Relaxed structures from a DFT study of Ga on Ge's site at the 30° Shockley partial in Ge (Fd-3m)

They can include metastable forms and reference structures, such as a clean host or a free molecule. Learned potentials proposed many of the starting structures, and made any amorphous part.

The defect in the dipole's cell (GaGe575, charge +1), relaxed in r2SCAN:
576
Lattice="21.4749 -19.7064 0.976 20.3655 19.7064 -0.8394 0 0 16.0607" pbc="T T T"
Ge 12.512 9.424 -0.338
Ge 28.771 10.253 -0.283
Ge 17.221 6.145 -0.166
Ge 26.497 6.959 -0.192
Ge 19.523 9.418 -0.154
Ge 26.471 9.411 -0.202
Ge 14.851 10.233 -0.217
Ge 21.843 10.232 -0.152
Ge 14.878 12.703 -0.192
Ge 24.166 13.513 -0.15
Ge 21.943 2.861 -0.054
Ge 17.277 3.685 -0.096
Ge 24.248 3.683 -0.082
Ge 24.189 6.139 -0.139
Ge 19.544 6.957 -0.138
Ge 21.851 12.694 -0.12
Ge 17.216 13.516 -0.129
Ge 24.205 15.972 -0.08
Ge 17.281 15.979 -0.046
Ge 19.62 16.808 -0.026
Ge 19.747 -0.415 0.087
Ge 15.198 0.405 0.072
Ge 22.047 0.403 0.064
Ge 12.932 -0.428 0.152
Ge 12.969 -2.9 0.286
Ge 26.893 -2.865 0.269
Ge 29.329 -6.949 0.428
Ge 10.747 -6.302 0.459
Ge 31.663 -6.091 0.53
Ge 10.739 -3.895 0.455
Ge 31.658 -3.597 0.461
Ge 8.408 -7.021 0.579
Ge 6.141 -2.892 0.695
Ge 34.032 -2.833 0.875
Ge 6.206 -0.407 0.871
Ge 3.949 0.431 0.974
Ge 41.304 -0.426 1.114
Ge 39.02 0.415 1.18
Ge 4.233 2.889 1.205
Ge 34.263 -0.383 1.337
Ge 6.601 3.691 1.28
Ge 6.648 6.158 1.37
Ge 34.564 3.759 1.496
Ge 34.584 6.201 1.544
Ge 8.997 6.942 1.581
Ge 11.346 10.269 1.641
Ge 32.253 3.003 1.714
Ge 13.709 6.138 1.745
Ge 29.956 7.02 1.679
Ge 29.94 9.457 1.699
Ge 9.599 -0.652 1.789
Ge 11.433 2.812 1.752
Ge 13.753 3.671 1.831
Ge 27.667 6.153 1.806
Ge 16.038 6.957 1.826
Ge 16.026 9.422 1.804
Ge 18.355 10.236 1.85
Ge 25.312 10.226 1.814
Ge 25.312 12.678 1.839
Ge 18.457 2.863 1.937
Ge 25.42 2.866 1.928
Ge 20.77 3.679 1.941
Ge 27.717 3.697 1.858
Ge 20.711 6.138 1.879
Ge 23.025 6.953 1.868
Ge 23 9.41 1.853
Ge 18.372 12.699 1.883
Ge 20.698 13.517 1.896
Ge 30.087 -0.393 2.016
Ge 25.547 0.408 2.025
Ge 20.754 15.978 1.976
Ge 23.075 16.807 1.951
Ge 16.285 -0.419 2.133
Ge 23.248 -0.416 2.066
Ge 11.747 0.385 2.132
Ge 18.585 0.406 2.091
Ge 18.765 -16.818 2.2
Ge 21.085 -15.986 2.175
Ge 21.07 -3.689 2.212
Ge 16.422 -2.876 2.227
Ge 23.383 -2.873 2.217
Ge 21.141 -13.526 2.256
Ge 16.525 -12.691 2.312
Ge 23.466 -12.708 2.268
Ge 16.527 -10.239 2.338
Ge 23.484 -10.245 2.302
Ge 18.838 -9.421 2.298
Ge 25.813 -9.431 2.348
Ge 18.815 -6.964 2.284
Ge 25.802 -6.966 2.327
Ge 14.173 -6.166 2.349
Ge 21.128 -6.148 2.273
Ge 14.127 -3.71 2.292
Ge 28.087 -3.679 2.322
Ge 28.13 -6.145 2.408
Ge 9.581 -3.008 2.43
Ge 30.408 -2.819 2.401
Ge 32.239 0.644 2.353
Ge 30.492 -10.278 2.512
Ge 11.896 -9.461 2.459
Ge 11.881 -7.022 2.48
Ge 32.84 -6.951 2.572
Ge 7.253 -6.216 2.606
Ge 7.275 -3.776 2.65
Ge 35.189 -6.165 2.78
Ge 7.579 0.379 2.797
Ge 35.233 -3.697 2.866
Ge 37.603 -2.897 2.943
Ge 2.837 -0.426 2.975
Ge 0.553 0.417 3.041
Ge 37.893 -0.439 3.173
Ge 35.631 0.395 3.272
Ge 7.8 2.826 3.27
Ge 35.696 2.881 3.455
Ge 10.175 6.083 3.624
Ge 33.431 7.006 3.572
Ge 10.171 3.586 3.685
Ge 31.104 3.882 3.695
Ge 31.091 6.29 3.695
Ge 12.509 6.939 3.725
Ge 12.513 9.423 3.679
Ge 28.786 10.242 3.735
Ge 26.505 6.966 3.822
Ge 26.476 9.419 3.812
Ge 14.849 10.24 3.799
Ge 14.869 12.713 3.828
Ge 14.947 2.855 3.883
Ge 28.872 2.889 3.868
Ge 17.27 3.677 3.922
Ge 24.254 3.682 3.933
Ge 17.215 6.139 3.851
Ge 24.198 6.14 3.875
Ge 19.538 6.954 3.878
Ge 19.522 9.416 3.86
Ge 21.842 10.233 3.863
Ge 21.857 12.695 3.892
Ge 17.209 13.518 3.893
Ge 24.176 13.514 3.863
Ge 24.227 15.975 3.93
Ge 28.912 0.417 4.004
Ge 21.95 2.863 3.96
Ge 17.265 15.981 3.981
Ge 19.603 16.807 3.995
Ge 19.79 -0.413 4.09
Ge 26.643 -0.413 4.083
Ge 15.073 0.401 4.122
Ge 22.089 0.406 4.068
Ge 22.222 -16.816 4.178
Ge 17.632 -15.984 4.23
Ge 24.559 -15.986 4.196
Ge 17.594 -3.695 4.235
Ge 24.564 -3.693 4.249
Ge 19.898 -2.871 4.208
Ge 12.764 -0.454 4.231
Ge 17.672 -13.525 4.302
Ge 24.622 -13.523 4.28
Ge 19.987 -12.704 4.271
Ge 26.961 -12.712 4.343
Ge 19.996 -10.243 4.303
Ge 22.316 -9.427 4.305
Ge 15.346 -6.973 4.344
Ge 22.296 -6.966 4.29
Ge 17.652 -6.151 4.292
Ge 24.619 -6.153 4.318
Ge 12.97 -2.902 4.308
Ge 26.88 -2.862 4.29
Ge 13.068 -10.267 4.435
Ge 26.988 -10.242 4.37
Ge 15.368 -9.425 4.355
Ge 29.336 -6.946 4.442
Ge 29.327 -9.43 4.491
Ge 10.699 -6.172 4.483
Ge 31.674 -6.093 4.54
Ge 10.681 -3.709 4.488
Ge 31.685 -3.599 4.477
Ge 8.403 -7.017 4.598
Ge 6.185 -2.922 4.701
Ge 6.405 -0.456 4.818
Ge 34.076 -2.857 4.876
Ge 4.104 0.41 4.938
Ge 32.311 0.636 4.927
Ge 41.229 -0.426 5.169
Ge 38.941 0.413 5.247
Ge 4.256 2.879 5.209
Ge 34.451 -0.425 5.257
Ge 6.616 3.682 5.275
Ge 6.658 6.153 5.375
Ge 34.587 3.769 5.485
Ge 32.289 2.987 5.607
Ge 34.592 6.207 5.557
Ge 9.002 6.942 5.591
Ge 29.955 7.016 5.742
Ge 29.941 9.454 5.736
Ge 11.345 10.272 5.657
Ge 11.401 2.795 5.782
Ge 13.698 6.125 5.765
Ge 27.661 6.156 5.827
Ge 16.031 6.949 5.841
Ge 16.024 9.415 5.816
Ge 25.311 10.223 5.831
Ge 30.267 -0.365 5.935
Ge 18.461 2.864 5.949
Ge 13.735 3.653 5.851
Ge 27.709 3.701 5.874
Ge 20.713 6.139 5.892
Ge 23.026 6.953 5.88
Ge 22.999 9.41 5.867
Ge 18.354 10.23 5.864
Ge 18.376 12.694 5.895
Ge 25.306 12.674 5.861
Ge 20.702 13.515 5.907
Ge 25.415 2.868 5.951
Ge 20.773 3.68 5.955
Ge 20.761 15.976 5.983
Ge 23.085 16.809 5.956
Ge 16.322 -0.42 6.1
Ge 23.224 -0.416 6.109
Ge 18.612 0.408 6.075
Ge 25.515 0.41 6.086
Ge 18.753 -16.819 6.226
Ge 21.077 -15.985 6.197
Ge 21.068 -3.689 6.23
Ge 16.426 -2.878 6.233
Ge 23.379 -2.873 6.236
Ge 21.136 -13.524 6.275
Ge 16.531 -12.688 6.323
Ge 23.461 -12.702 6.287
Ge 23.485 -10.238 6.318
Ge 18.839 -9.421 6.316
Ge 18.814 -6.964 6.304
Ge 25.81 -6.956 6.341
Ge 21.127 -6.148 6.291
Ge 14.133 -3.714 6.312
Ge 28.107 -3.659 6.335
Ge 11.574 0.359 6.255
Ge 16.528 -10.236 6.353
Ge 11.897 -9.466 6.447
Ge 25.815 -9.424 6.365
Ge 11.885 -7.028 6.442
Ge 14.178 -6.169 6.356
Ge 28.142 -6.131 6.42
Ge 30.442 -2.802 6.406
Ge 30.494 -10.279 6.527
Ge 32.835 -6.948 6.594
Ge 7.244 -6.219 6.629
Ge 9.548 -2.997 6.579
Ge 7.252 -3.782 6.7
Ge 35.181 -6.16 6.806
Ge 35.222 -3.689 6.907
Ge 2.904 -0.423 6.929
Ge 7.393 0.417 6.921
Ge 37.583 -2.887 6.971
Ge 0.616 0.418 7.007
Ge 37.746 -0.418 7.24
Ge 9.529 -0.645 7.253
Ge 7.764 2.849 7.304
Ge 35.442 0.44 7.362
Ge 35.653 2.909 7.486
Ge 10.165 6.087 7.644
Ge 33.433 7.006 7.589
Ge 10.153 3.594 7.707
Ge 31.164 3.7 7.701
Ge 31.137 6.161 7.701
Ge 12.503 6.94 7.742
Ge 12.511 9.424 7.693
Ge 28.771 10.255 7.748
Ge 26.496 6.959 7.841
Ge 26.471 9.411 7.828
Ge 14.851 10.233 7.811
Ge 14.877 12.702 7.837
Ge 14.961 2.854 7.895
Ge 28.874 2.89 7.877
Ge 17.277 3.685 7.935
Ge 17.221 6.145 7.865
Ge 24.188 6.14 7.891
Ge 19.543 6.957 7.893
Ge 19.522 9.418 7.877
Ge 21.842 10.233 7.879
Ge 21.85 12.694 7.911
Ge 17.215 13.516 7.901
Ge 24.165 13.514 7.881
Ge 29.075 0.441 7.963
Ge 21.943 2.861 7.976
Ge 24.248 3.683 7.951
Ge 17.279 15.979 7.986
Ge 24.204 15.973 7.951
Ge 19.618 16.808 8.002
Ge 19.746 -0.415 8.117
Ge 26.766 -0.408 8.062
Ge 15.197 0.405 8.104
Ge 22.046 0.403 8.095
Ge 22.235 -16.816 8.185
Ge 24.571 -15.988 8.199
Ge 19.891 -2.872 8.225
Ge 12.932 -0.428 8.183
Ge 17.61 -15.988 8.252
Ge 17.662 -13.527 8.321
Ge 24.628 -13.525 8.288
Ge 19.98 -12.706 8.29
Ge 19.997 -10.244 8.319
Ge 22.317 -9.425 8.322
Ge 22.303 -6.963 8.305
Ge 17.641 -6.151 8.309
Ge 24.626 -6.147 8.332
Ge 17.587 -3.692 8.251
Ge 24.573 -3.685 8.261
Ge 12.969 -2.9 8.316
Ge 26.896 -2.861 8.304
Ge 26.968 -12.72 8.352
Ge 26.99 -10.247 8.383
Ge 15.362 -9.431 8.372
Ge 15.334 -6.978 8.363
Ge 13.051 -10.251 8.452
Ge 29.326 -9.43 8.505
Ge 29.331 -6.945 8.46
Ge 10.746 -6.302 8.489
Ge 10.739 -3.895 8.486
Ge 31.671 -3.591 8.505
Ge 8.408 -7.02 8.61
Ge 31.665 -6.087 8.561
Ge 6.14 -2.891 8.726
Ge 34.044 -2.826 8.909
Ge 6.205 -0.406 8.902
Ge 3.947 0.431 9.004
Ge 41.299 -0.425 9.138
Ge 39.014 0.414 9.206
Ge 4.233 2.889 9.236
Ge 6.601 3.691 9.31
Ge 34.251 -0.377 9.371
Ge 6.648 6.158 9.4
Ge 34.556 3.755 9.538
Ge 34.584 6.196 9.58
Ge 8.996 6.943 9.611
Ge 29.96 7.012 9.706
Ge 29.942 9.45 9.723
Ge 11.345 10.272 9.672
Ge 9.598 -0.652 9.82
Ge 11.432 2.812 9.782
Ge 32.254 2.971 9.752
Ge 13.709 6.138 9.776
Ge 27.67 6.149 9.836
Ge 16.025 9.424 9.835
Ge 25.313 10.226 9.845
Ge 13.753 3.672 9.861
Ge 27.723 3.692 9.901
Ge 20.711 6.138 9.91
Ge 16.038 6.958 9.856
Ge 23.025 6.953 9.9
Ge 23 9.41 9.884
Ge 18.354 10.236 9.88
Ge 18.371 12.7 9.914
Ge 25.311 12.678 9.869
Ge 20.697 13.518 9.926
Ge 18.457 2.863 9.967
Ge 25.425 2.865 9.958
Ge 20.771 3.679 9.972
Ge 20.752 15.979 10.006
Ge 23.073 16.808 9.981
Ge 23.256 -0.415 10.092
Ge 30.117 -0.378 10.052
Ge 18.586 0.407 10.122
Ge 25.558 0.407 10.055
Ge 18.762 -16.818 10.234
Ge 21.083 -15.988 10.205
Ge 21.072 -3.688 10.241
Ge 23.386 -2.872 10.247
Ge 16.285 -0.419 10.164
Ge 11.747 0.385 10.164
Ge 21.141 -13.527 10.286
Ge 16.524 -12.693 10.345
Ge 23.466 -12.708 10.298
Ge 23.485 -10.244 10.332
Ge 18.838 -9.422 10.329
Ge 18.816 -6.964 10.314
Ge 21.129 -6.147 10.303
Ge 14.127 -3.71 10.322
Ge 16.422 -2.877 10.257
Ge 16.527 -10.24 10.369
Ge 25.813 -9.43 10.378
Ge 25.804 -6.964 10.357
Ge 14.173 -6.166 10.379
Ge 28.132 -6.141 10.44
Ge 28.095 -3.674 10.355
Ge 30.414 -2.807 10.438
Ge 32.266 0.635 10.446
Ge 30.492 -10.277 10.543
Ge 11.897 -9.462 10.489
Ge 11.881 -7.023 10.509
Ge 9.58 -3.008 10.46
Ge 32.839 -6.947 10.606
Ge 7.253 -6.216 10.637
Ge 7.275 -3.776 10.68
Ge 35.19 -6.167 10.808
Ge 7.578 0.379 10.828
Ge 35.237 -3.702 10.9
Ge 37.604 -2.895 10.974
Ge 2.833 -0.425 11.004
Ge 0.547 0.416 11.069
Ge 37.893 -0.437 11.201
Ge 35.63 0.382 11.312
Ge 7.8 2.827 11.3
Ge 35.687 2.872 11.498
Ge 33.429 7.006 11.605
Ge 10.171 3.587 11.715
Ge 31.121 3.876 11.741
Ge 10.174 6.083 11.654
Ge 31.092 6.281 11.722
Ge 12.512 9.425 11.709
Ge 12.509 6.94 11.755
Ge 26.478 9.417 11.842
Ge 14.848 10.241 11.83
Ge 28.788 10.237 11.762
Ge 14.947 2.855 11.913
Ge 28.888 2.876 11.903
Ge 17.215 6.14 11.881
Ge 24.2 6.138 11.904
Ge 19.538 6.955 11.908
Ge 26.509 6.963 11.852
Ge 19.521 9.417 11.891
Ge 21.842 10.234 11.893
Ge 14.868 12.715 11.86
Ge 21.857 12.696 11.923
Ge 17.208 13.519 11.923
Ge 24.175 13.514 11.893
Ge 21.952 2.863 11.989
Ge 17.27 3.678 11.953
Ge 24.258 3.68 11.963
Ge 17.265 15.982 12.012
Ge 24.226 15.975 11.96
Ge 19.602 16.808 12.026
Ge 19.794 -0.413 12.119
Ge 26.659 -0.41 12.11
Ge 22.095 0.405 12.096
Ge 28.935 0.402 12.058
Ge 22.22 -16.817 12.208
Ge 24.558 -15.986 12.226
Ge 19.9 -2.871 12.238
Ge 15.073 0.401 12.152
Ge 17.621 -15.987 12.262
Ge 17.672 -13.527 12.334
Ge 24.621 -13.524 12.31
Ge 19.985 -12.705 12.302
Ge 19.997 -10.243 12.333
Ge 22.316 -9.427 12.335
Ge 22.297 -6.966 12.32
Ge 17.653 -6.151 12.322
Ge 24.619 -6.154 12.348
Ge 17.595 -3.694 12.264
Ge 24.567 -3.693 12.278
Ge 12.97 -2.903 12.338
Ge 26.883 -2.862 12.322
Ge 12.764 -0.454 12.261
Ge 26.96 -12.713 12.373
Ge 26.988 -10.242 12.4
Ge 15.368 -9.425 12.386
Ge 15.346 -6.972 12.374
Ge 13.068 -10.268 12.465
Ge 29.326 -9.429 12.521
Ge 29.336 -6.945 12.474
Ge 10.7 -6.173 12.513
Ge 10.681 -3.71 12.518
Ge 31.692 -3.587 12.518
Ge 8.405 -7.021 12.627
Ge 31.672 -6.082 12.572
Ge 6.184 -2.923 12.732
Ge 6.402 -0.456 12.848
Ge 34.093 -2.851 12.906
Ge 4.1 0.41 12.968
Ga 32.317 0.623 13.008
Ge 41.228 -0.425 13.2
Ge 4.256 2.879 13.239
Ge 34.44 -0.43 13.287
Ge 38.938 0.411 13.279
Ge 6.615 3.682 13.305
Ge 6.657 6.153 13.405
Ge 34.564 3.78 13.517
Ge 34.598 6.212 13.587
Ge 9.002 6.942 13.621
Ge 32.286 2.959 13.654
Ge 11.344 10.274 13.687
Ge 11.401 2.795 13.812
Ge 13.698 6.126 13.795
Ge 29.957 7.014 13.77
Ge 16.023 9.417 13.847
Ge 29.942 9.451 13.766
Ge 13.735 3.653 13.881
Ge 27.716 3.697 13.901
Ge 20.714 6.138 13.922
Ge 27.664 6.153 13.857
Ge 16.03 6.949 13.872
Ge 23.028 6.952 13.909
Ge 23 9.409 13.897
Ge 18.354 10.23 13.894
Ge 25.312 10.222 13.86
Ge 18.376 12.695 13.925
Ge 25.306 12.674 13.89
Ge 20.702 13.515 13.937
Ge 30.299 -0.362 14.003
Ge 18.462 2.864 13.979
Ge 25.42 2.866 13.981
Ge 20.774 3.68 13.984
Ge 20.761 15.977 14.013
Ge 23.085 16.809 13.986
Ge 16.323 -0.42 14.129
Ge 23.229 -0.416 14.139
Ge 18.615 0.408 14.104
Ge 25.522 0.408 14.113
Ge 21.073 -15.987 14.227
Ge 18.75 -16.82 14.255
Ge 21.134 -13.526 14.305
Ge 23.459 -12.705 14.317
Ge 23.482 -10.242 14.348
Ge 18.842 -9.417 14.346
Ge 18.815 -6.961 14.334
Ge 21.128 -6.147 14.321
Ge 14.134 -3.714 14.342
Ge 21.07 -3.688 14.26
Ge 16.427 -2.878 14.263
Ge 23.382 -2.873 14.265
Ge 11.574 0.359 14.285
Ge 16.534 -12.681 14.353
Ge 16.532 -10.231 14.384
Ge 25.811 -9.43 14.395
Ge 25.805 -6.965 14.371
Ge 14.179 -6.169 14.386
Ge 28.133 -6.142 14.45
Ge 28.103 -3.675 14.364
Ge 30.419 -2.797 14.437
Ge 11.897 -9.466 14.477
Ge 11.885 -7.028 14.472
Ge 30.494 -10.279 14.556
Ge 32.834 -6.946 14.621
Ge 9.548 -2.998 14.608
Ge 7.245 -6.221 14.658
Ge 7.253 -3.784 14.729
Ge 35.18 -6.16 14.84
Ge 35.223 -3.69 14.935
Ge 37.583 -2.886 15.003
Ge 2.903 -0.423 14.961
Ge 0.615 0.417 15.039
Ge 7.392 0.417 14.951
Ge 9.529 -0.645 15.282
Ge 37.753 -0.418 15.281
Ge 7.764 2.849 15.334
Ge 35.45 0.432 15.372
Ge 35.65 2.904 15.503
Ge 33.432 7.009 15.615
Ge 10.153 3.593 15.737
Ge 31.162 3.717 15.714
Ge 10.165 6.087 15.674
Ge 31.132 6.171 15.741
Ge 12.503 6.94 15.772
Ge 14.962 2.854 15.925
Ge 28.878 2.887 15.907
Ge 29.06 0.432 15.978
Ge 26.757 -0.409 16.102
Ge 22.235 -16.816 16.215
Ge 24.571 -15.988 16.229
Ge 17.607 -15.989 16.281
Ge 17.663 -13.527 16.35
Ge 24.628 -13.526 16.318
Ge 19.98 -12.706 16.32
Ge 19.997 -10.244 16.35
Ge 22.301 -6.964 16.335
Ge 17.642 -6.15 16.34
Ge 17.587 -3.691 16.282
Ge 24.57 -3.688 16.292
Ge 19.892 -2.872 16.254
Ge 26.967 -12.721 16.383
Ge 26.989 -10.249 16.413
Ge 15.362 -9.43 16.402
Ge 22.317 -9.426 16.352
Ge 15.335 -6.977 16.393
Ge 24.624 -6.15 16.362
Ge 13.051 -10.249 16.482
Ge 29.325 -9.433 16.535
